Relaxed surfaces of CaIr4Zn8 (I4/mmm)

Miller indices refer to the conventional cell with roughly a = 8.7 Å, c = 5.6 Å. A slab's termination, or an adsorbate's site, needn't be the most stable one. Unless it was free, the lattice is the bulk crystal's, which may come from another functional.

A (211) slab (4 Ca, 16 Ir and 32 Zn atoms), relaxed in r2SCAN with the first 18 atoms held:
52
Lattice="6.6553 0 0 3.1524 9.7052 0 0 0 26.8959" pbc="T T F"
Ir 6.072 2.872 11.397
Ir 7.648 7.725 11.397
Zn 1.79 1.874 11.944
Zn 7.278 5.162 11.877
Zn 3.042 6.387 12.131
Zn 5.598 7.309 12.865
Ca 0 0 12.973
Ir 3.328 0 12.973
Ir 4.904 4.853 12.973
Zn 4.21 2.396 13.081
Zn 6.766 3.318 13.815
Zn 8.018 7.831 14.001
Zn 2.53 4.543 14.069
Ir 2.16 1.981 14.549
Ir 3.736 6.833 14.549
Zn 4.943 9.124 15.03
Zn 6.11 5.835 15.097
Zn 4.21 0.643 15.283
Zn 8.035 5.129 7.506
Zn 3.641 6.459 7.721
Zn 9.446 9.635 7.745
Ir 4.965 8.486 8.347
Zn 2.685 1.3 8.429
Ir 3.337 3.796 8.393
Zn 7.331 7.742 8.734
Zn 5.252 2.313 8.913
Zn 1.225 3.316 9.664
Ca 5.532 5.751 9.73
Ir 2.124 5.728 9.813
Ir 0.538 0.889 9.872
Zn 3.077 8.109 9.977
Zn 5.618 9.093 10.66
Zn 4.837 0.58 10.928
Zn 3.722 3.887 10.89
Zn 6.754 1.569 16.015
Ir 7.605 3.986 16.115
Ir 9.222 8.821 16.082
Ca 4.342 3.942 16.198
Zn 8.525 6.367 16.217
Zn 4.435 7.265 16.909
Zn 2.437 2.074 17.123
Zn 6.989 8.55 17.304
Ir 4.908 1.164 17.703
Ir 6.551 6.013 17.764
Zn 0.472 0.058 18.343
Zn 6.236 3.401 18.277
Zn 1.949 4.63 18.434
Ir 3.807 3.128 18.952
Ir 5.259 8.015 19.06
Zn 4.514 5.526 19.21
Zn 2.961 0.644 19.314
Ca 8.598 7.57 19.499

A (101) slab (3 Ca, 12 Ir and 24 Zn atoms), relaxed in r2SCAN with the first 13 atoms held:
39
Lattice="6.6553 0 0 1.1676 6.5521 0 0 0 27.7812" pbc="T T F"
Zn 2.53 0.181 12.18
Ir 4.904 1.32 12.18
Zn 0.623 2.459 12.18
Ir 2.16 4.596 12.18
Ca 5.488 4.596 12.18
Zn 3.042 2.548 13.427
Zn 7.278 6.096 13.703
Ir 3.736 0.342 14.514
Zn 5.598 2.093 14.514
Ir 0.992 3.618 14.514
Zn 3.042 5.144 14.514
Zn 1.362 1.141 15.326
Zn 5.598 4.689 15.602
Ca 7.531 6.307 7.282
Ir 3.294 0.044 7.619
Zn 4.689 2.148 7.592
Ir 0.621 3.235 7.619
Zn 2.937 4.239 7.592
Zn 5.354 4.484 8.612
Zn 1.661 1.391 8.937
Ir 6.07 2.329 9.848
Ir 3.358 5.567 9.848
Zn 4.231 0.553 9.864
Zn 1.287 4.068 9.864
Zn 3.701 3.1 10.664
Zn 0.126 0.106 10.924
Zn 4.964 0.479 16.78
Zn 1.342 4.803 16.78
Ca 3.143 2.633 16.885
Ir 6.484 2.651 16.877
Ir 3.748 5.918 16.877
Zn 0.737 0.617 18.12
Zn 4.969 4.161 18.411
Ir 5.205 1.623 19.045
Ir 2.511 4.84 19.045
Zn 3.278 0.074 19.292
Zn 0.648 3.215 19.292
Zn 7.117 5.961 19.941
Zn 3.3 2.764 20.118

A (510) slab (7 Ca, 28 Ir and 56 Zn atoms), relaxed in r2SCAN with the first 33 atoms held:
91
Lattice="5.5753 0 0 2.7876 21.7897 0 0 0 26.5964" pbc="T T F"
Zn 5.575 14.027 11.445
Zn 2.788 21.243 11.373
Zn 2.788 14.81 11.601
Zn 5.575 3.743 11.716
Ir 1.394 5.866 11.992
Ir 4.181 5.866 11.992
Ca 5.575 16.761 11.992
Zn 2.788 7.99 12.267
Zn 2.788 18.713 12.382
Zn 5.575 19.495 12.538
Zn 2.788 12.28 12.61
Ir 1.394 10.057 12.83
Ir 4.181 10.057 12.83
Zn 5.575 7.834 13.049
Zn 2.788 0.618 13.121
Zn 5.575 1.401 13.277
Zn 5.575 12.123 13.392
Ca 2.788 3.352 13.668
Ir 4.181 14.247 13.668
Ir 6.969 14.247 13.668
Zn 2.788 16.371 13.943
Zn 5.575 5.304 14.058
Zn 2.788 6.086 14.215
Zn 2.788 20.66 14.286
Ir 4.181 18.437 14.506
Ir 6.969 18.437 14.506
Zn 5.575 16.215 14.726
Zn 2.788 8.999 14.797
Zn 5.575 9.781 14.954
Zn 5.575 20.504 15.069
Ir 1.394 0.838 15.344
Ir 4.181 0.838 15.344
Ca 2.788 11.733 15.344
Zn 5.576 9.073 7.503
Zn 2.788 16.186 7.783
Zn 2.789 4.761 7.952
Ir 1.296 6.862 7.984
Ir 4.281 6.862 7.984
Zn 2.788 8.907 8.086
Zn 2.788 18.694 8.152
Zn 5.575 19.801 8.246
Ca 2.788 21.713 8.644
Ir 4.225 10.906 8.743
Ir 6.926 10.906 8.743
Zn 5.575 13.067 8.776
Zn 2.786 2.382 9.005
Zn 2.788 13.029 9.044
Zn 5.576 17.292 9.154
Zn 5.575 2.881 9.261
Ir 4.252 15.116 9.556
Ir 6.899 15.116 9.556
Zn 5.576 5.544 9.729
Zn 2.788 6.564 9.958
Ca 5.576 8.382 10.249
Zn 2.787 17.105 10.249
Ir 4.183 19.297 10.295
Ir 6.968 19.298 10.294
Zn 5.575 21.433 10.506
Zn 2.788 10.375 10.703
Zn 5.575 11.147 10.884
Zn 2.787 3.956 10.953
Ir 1.397 1.667 11.101
Ir 4.178 1.668 11.102
Zn 5.575 3.008 15.446
Zn 5.575 13.695 15.75
Zn 2.787 14.495 15.882
Zn 5.574 7.237 15.989
Ir 1.405 5.041 16.174
Ir 4.17 5.041 16.173
Zn 2.787 17.342 16.401
Zn 2.788 2.779 16.455
Zn 5.575 18.054 16.593
Zn 2.788 7.118 16.699
Ir 1.381 9.221 17.002
Ir 4.194 9.221 17.002
Ca 2.787 20.088 17.261
Zn 2.788 0.057 17.417
Zn 5.575 1.37 17.453
Zn 5.575 11.263 17.665
Ir 4.133 13.346 17.742
Ir 7.018 13.345 17.742
Zn 5.575 3.946 18.022
Zn 2.788 11.162 18.118
Zn 2.787 4.912 18.305
Zn 5.575 15.432 18.275
Zn 2.787 15.367 18.523
Ir 4.098 17.565 18.528
Ir 7.051 17.564 18.529
Zn 5.576 19.625 18.74
Ca 5.575 7.125 18.805
Zn 2.788 8.553 18.977

A (321) slab (5 Ca, 20 Ir and 40 Zn atoms), relaxed in r2SCAN with the first 24 atoms held:
65
Lattice="6.6553 0 0 0.8172 14.0254 0 0 0 25.5947" pbc="T T F"
Zn 4.865 0.104 10.829
Ir 6.072 2.444 10.782
Ca 3.152 9.457 10.782
Ir 6.48 9.457 10.782
Zn 3.263 12.879 10.857
Zn 5.598 7.098 11.215
Zn 1.79 1.595 11.54
Ir 4.904 4.728 11.873
Ir 5.312 11.741 11.873
Zn 1.362 7.862 12.205
Zn 4.21 2.359 12.53
Zn 4.943 9.353 12.917
Zn 0.707 10.603 12.889
Ca 0 0 12.964
Ir 3.328 0 12.964
Zn 6.766 3.423 13.038
Zn 2.53 4.673 13.01
Ir 3.736 7.013 12.964
Zn 3.263 11.667 13.397
Zn 6.11 6.163 13.722
Ir 2.16 2.284 14.054
Ir 2.569 9.297 14.054
Zn 5.682 12.431 14.387
Zn 1.875 6.927 14.712
Ir 3.316 2.676 7.734
Ir 3.621 9.583 7.93
Zn 7.186 12.901 7.863
Ca 5.499 5.03 8.116
Zn 2.969 7.204 8.144
Zn 2.679 0.234 8.295
Zn 5.237 1.348 8.505
Zn 1.226 9.523 8.615
Ir 2.24 4.831 8.71
Zn 5.503 8.233 8.694
Ir 2.63 11.785 8.666
Zn 1.163 2.536 8.943
Zn 5.041 11.144 9.323
Ir 0.915 7.089 9.655
Ir 0.557 0.204 9.773
Zn 3.834 3.381 10.017
Zn 0.749 11.811 10.357
Zn 0.47 4.759 10.565
Zn 3.01 6.04 10.735
Zn 4.229 1.17 15.051
Ir 1.05 4.569 15.145
Zn 2.64 13.95 15.057
Ca 4.335 4.5 15.188
Zn 4.448 7.96 15.161
Zn 6.963 9.27 15.245
Ir 1.424 11.622 15.193
Zn 6.756 2.206 15.525
Zn 3.628 10.657 16.079
Ir 6.846 13.818 16.224
Ir 6.501 6.858 16.293
Zn 2.486 2.885 16.682
Zn 6.076 11.468 16.91
Ir 5.294 9.131 17.129
Ir 4.904 2.332 17.176
Zn 2.046 5.777 17.161
Zn 6.21 4.491 17.336
Zn 2.331 12.843 17.293
Zn 3.787 0.009 17.461
Zn 4.361 6.765 17.638
Ca 1.829 8.814 17.651
Zn 0.454 1.28 17.96

A (310) slab (4 Ca, 16 Ir and 32 Zn atoms), relaxed in r2SCAN with the first 18 atoms held:
52
Lattice="5.5753 0 0 2.7876 13.5134 0 0 0 25.2591" pbc="T T F"
Ir 1.394 2.703 10.935
Ir 4.181 2.703 10.935
Zn 2.788 10.868 11.404
Zn 5.575 4.776 11.471
Zn 5.575 11.625 11.657
Zn 2.788 4.524 12.228
Ca 0 0 12.286
Ir 1.394 6.757 12.286
Ir 4.181 6.757 12.286
Zn 5.575 8.99 12.344
Zn 2.788 1.888 12.915
Zn 2.788 8.737 13.101
Zn 5.575 2.645 13.168
Ir 4.181 10.811 13.637
Ir 6.969 10.811 13.637
Zn 5.575 5.463 14.107
Zn 5.575 12.884 14.174
Zn 2.788 6.22 14.359
Zn 2.789 12.846 7.599
Zn 5.575 13.291 7.843
Zn 5.576 6.033 7.924
Ir 4.109 8.048 8.386
Ir 7.043 8.047 8.386
Zn 2.788 10.185 8.695
Zn 2.787 2.45 8.778
Zn 5.576 10.119 8.913
Zn 5.575 3.698 8.954
Ca 2.788 5.417 9.343
Zn 5.575 0.971 9.629
Ir 4.141 12.175 9.613
Ir 7.01 12.175 9.613
Zn 5.575 7.37 10.256
Zn 2.788 0.557 10.544
Zn 2.788 8.026 10.527
Zn 2.787 12.564 14.915
Ir 1.362 1.341 14.972
Ir 4.213 1.341 14.973
Ca 5.575 8.141 15.058
Zn 2.788 3.501 15.262
Zn 2.788 9.886 15.575
Zn 5.575 10.855 15.902
Zn 5.575 3.269 15.976
Ir 1.324 5.419 16.284
Ir 4.25 5.419 16.285
Zn 2.787 0.617 16.917
Zn 5.577 0.426 17.024
Zn 2.787 7.333 17.137
Ir 4.284 9.357 17.497
Ir 6.867 9.357 17.497
Zn 5.575 7.113 17.733
Zn 2.787 11.433 17.771
Ca 2.787 3.964 18.146
